Relaxed surfaces of SiRu2S4 (Fd-3m)

Miller indices refer to the conventional cell with roughly a = 9.7 Å. A slab's termination, or an adsorbate's site, needn't be the most stable one. Unless it was free, the lattice is the bulk crystal's, which may come from another functional.

A (310) slab (28 Ru, 56 S and 14 Si atoms), relaxed in r2SCAN with the first 36 atoms held:
98
Lattice="9.8076 0 0 0 15.5071 0 0 0 25.371" pbc="T T F"
S 9.732 6.93 11.039
S 4.98 14.684 11.039
Si 6.13 3.101 11.135
Ru 7.356 6.978 11.135
Si 8.582 10.855 11.135
Ru 7.356 14.732 11.135
S 4.98 7.026 11.231
S 9.732 14.78 11.231
Ru 0 1.551 11.91
S 2.376 1.647 11.862
Ru 4.904 9.304 11.91
S 2.528 9.4 11.862
S 7.432 1.455 11.958
S 7.28 9.208 11.958
S 0.076 3.829 12.589
S 4.828 11.582 12.589
Si 3.678 0 12.686
Ru 2.452 3.877 12.686
Si 1.226 7.754 12.686
Ru 2.452 11.63 12.686
S 4.828 3.925 12.782
S 0.076 11.678 12.782
S 7.28 6.299 13.413
S 7.432 14.052 13.413
S 2.528 6.107 13.509
Ru 4.904 6.203 13.461
S 2.376 13.86 13.509
Ru 0 13.956 13.461
S 9.732 0.727 14.14
S 4.98 8.481 14.14
Ru 7.356 0.775 14.236
Si 8.582 4.652 14.236
Ru 7.356 8.529 14.236
Si 6.13 12.406 14.236
S 4.98 0.823 14.332
S 9.732 8.577 14.332
S 7.851 3.609 7.178
S 1.958 3.097 7.297
S 5.093 13.517 7.521
Si 0.05 3.594 7.939
S 9.517 13.423 7.971
S 4.971 5.271 8.116
S 9.652 5.815 8.097
Ru 7.307 5.587 8.297
Si 6.826 9.957 8.446
Ru 7.096 13.762 8.497
S 2.642 7.674 8.69
S 2.515 15.487 8.691
S 7.661 7.915 8.866
Ru 5.026 15.427 8.916
S 7.285 0.375 9.026
Ru 0.383 7.913 9.033
Ru 8.418 11.532 8.999
S 4.885 2.257 9.434
Ru 2.514 2.276 9.542
Si 1.15 14.014 9.507
Si 3.81 6.044 9.629
Ru 2.39 9.786 9.595
S 0.173 10.042 9.637
S 4.825 10.29 9.617
Ru 4.829 12.684 9.592
S 0.194 2.289 9.702
S 2.497 12.278 10.204
Ru 0.031 4.661 10.321
S 7.527 4.794 10.339
S 2.405 4.464 10.422
S 6.989 12.583 10.447
S 6.989 2.924 14.924
S 2.405 11.043 14.949
S 7.527 10.713 15.032
Ru 0.031 10.847 15.05
S 2.497 3.229 15.167
S 0.173 5.465 15.734
Si 3.81 9.463 15.742
S 0.194 13.218 15.669
Ru 4.829 2.823 15.779
S 4.825 5.217 15.754
Ru 2.39 5.722 15.776
Ru 2.514 13.231 15.829
Si 1.15 1.493 15.864
S 4.885 13.25 15.937
Ru 0.383 7.594 16.338
S 7.285 15.132 16.345
Ru 8.418 3.975 16.372
Ru 5.026 0.08 16.455
S 7.661 7.592 16.505
S 2.515 0.02 16.68
S 2.642 7.833 16.681
Ru 7.096 1.745 16.874
Si 6.826 5.55 16.926
Ru 7.307 9.92 17.075
S 9.652 9.692 17.274
S 4.971 10.236 17.255
S 9.517 2.084 17.4
Si 0.05 11.913 17.432
S 5.093 1.99 17.85
S 1.958 12.41 18.074
S 7.851 11.898 18.193

A (111) slab (8 Ru, 16 S and 4 Si atoms), relaxed in r2SCAN with the first 11 atoms held:
28
Lattice="6.935 0 0 -3.4675 6.0059 0 0 0 25.037" pbc="T T F"
S 1.734 3.003 11.325
S 3.575 0.062 11.413
S 6.828 0.062 11.413
S 5.201 2.879 11.413
Si -1.734 5.005 12.165
Ru 5.201 1.001 12.872
Si 1.734 3.003 13.58
S -0.107 1.94 14.332
S 3.575 1.94 14.332
S 1.734 5.129 14.332
S -1.734 5.005 14.42
Si -1.734 5.005 7.489
Ru 1.734 3.003 8.151
S 1.734 0.916 8.745
S 5.201 1.001 8.705
S -0.074 4.046 8.745
S 3.541 4.046 8.745
Ru -0.029 1.985 9.963
Ru 3.497 1.985 9.963
Ru 1.734 5.039 9.963
Ru -1.734 3.041 15.757
Ru -3.434 5.987 15.757
Ru -0.033 5.987 15.757
Si 1.734 3.003 16.528
S 5.201 1.001 16.806
S 1.734 0.954 17.114
S -0.041 4.028 17.114
S 3.508 4.028 17.114

A (100) slab (12 Ru, 24 S and 6 Si atoms), relaxed in r2SCAN with the first 14 atoms held:
42
Lattice="6.935 0 0 0 6.935 0 0 0 27.9813" pbc="T T F"
Si 1.734 3.467 12.114
Ru 0 0 13.34
Ru 3.467 0 13.34
S 5.201 1.626 13.264
S 5.201 5.309 13.264
S 1.734 1.626 13.416
S 1.734 5.309 13.416
Si 5.201 3.467 14.566
S 0.107 0 15.716
S 3.36 0 15.716
Ru 1.734 1.734 15.792
Ru 1.734 5.201 15.792
S 0.107 3.467 15.868
S 3.36 3.467 15.868
Si 5.201 0 7.165
S 1.734 1.838 8.406
S 1.734 5.097 8.406
S 5.201 1.775 8.491
S 5.201 5.16 8.491
Ru 0.05 3.467 8.569
Ru 3.418 3.467 8.569
Si 1.734 0 9.683
S 3.622 3.467 10.781
S 6.78 3.467 10.781
Ru 5.201 1.761 10.882
Ru 5.201 5.174 10.882
S 3.576 0 10.959
S 6.827 0 10.959
Si 5.201 0 16.964
S 5.201 1.953 18.085
S 5.201 4.982 18.085
S 1.734 1.911 18.259
S 1.734 5.024 18.259
Ru 3.498 3.467 18.824
Ru 6.904 3.467 18.824
Si 1.734 0 19.493
Ru 5.201 1.811 20.308
Ru 5.201 5.124 20.308
S 3.626 0 20.661
S 6.777 0 20.661
S 3.74 3.467 21.031
S 6.662 3.467 21.031

A (110) slab (24 Ru, 48 S and 12 Si atoms), relaxed in r2SCAN with the first 40 atoms held:
84
Lattice="9.8076 0 0 0 13.87 0 0 0 24.8225" pbc="T T F"
S 0.076 1.734 10.677
S 9.732 5.201 10.677
S 0.076 8.669 10.677
S 9.732 12.136 10.677
Ru 2.452 1.734 10.785
Ru 7.356 5.201 10.785
Ru 2.452 8.669 10.785
Ru 7.356 12.136 10.785
S 4.828 1.734 10.892
S 4.98 5.201 10.892
S 4.828 8.669 10.892
S 4.98 12.136 10.892
Ru 4.904 0 12.519
S 2.528 0.107 12.519
Si 8.582 1.734 12.519
S 2.528 3.36 12.519
Ru 4.904 3.467 12.519
S 7.28 3.575 12.519
Si 1.226 5.201 12.519
S 7.28 6.828 12.519
Ru 4.904 6.935 12.519
S 2.528 7.042 12.519
Si 8.582 8.669 12.519
S 2.528 10.295 12.519
Ru 4.904 10.402 12.519
S 7.28 10.51 12.519
Si 1.226 12.136 12.519
S 7.28 13.763 12.519
S 4.828 1.734 14.145
S 4.98 5.201 14.145
S 4.828 8.669 14.145
S 4.98 12.136 14.145
Ru 2.452 1.734 14.252
Ru 7.356 5.201 14.252
Ru 2.452 8.669 14.252
Ru 7.356 12.136 14.252
S 0.076 1.734 14.36
S 9.732 5.201 14.36
S 0.076 8.669 14.36
S 9.732 12.136 14.36
S 0.054 1.722 7.194
S 9.746 5.212 7.189
S 9.726 8.662 7.242
S 0.089 12.146 7.248
S 4.429 1.625 7.309
S 5.374 5.317 7.306
Ru 2.131 1.739 8.063
Ru 7.672 5.194 8.064
Ru 1.95 8.624 8.092
Ru 7.862 12.183 8.094
Ru 0.006 3.474 8.775
Ru 9.671 6.945 8.783
Ru 9.806 10.4 8.776
Ru 0.132 13.861 8.806
Si 5.777 1.709 8.897
Si 4.03 5.232 8.897
Si 5.849 8.702 8.868
Si 3.959 12.099 8.867
S 7.344 0.164 9.177
S 7.407 3.317 9.195
S 2.4 3.617 9.192
S 2.459 6.772 9.181
S 2.389 10.446 9.219
S 7.415 10.361 9.216
S 7.433 7.002 9.265
S 2.377 13.801 9.264
Si 6.907 1.722 14.875
Si 2.896 5.184 14.887
Si 6.917 8.682 14.876
Si 2.896 12.148 14.865
Ru 9.79 6.93 15.725
S 7.404 3.521 15.944
S 2.405 10.349 15.946
S 2.437 0.052 15.976
S 2.445 3.439 16.005
Ru 9.754 3.351 15.967
S 7.426 6.917 15.984
S 2.347 6.956 15.966
S 7.361 10.428 16.002
Ru 0.054 10.522 15.963
S 7.369 13.814 15.974
Ru 9.806 13.869 16.156
S 0.055 1.764 17.511
S 9.756 12.103 17.512
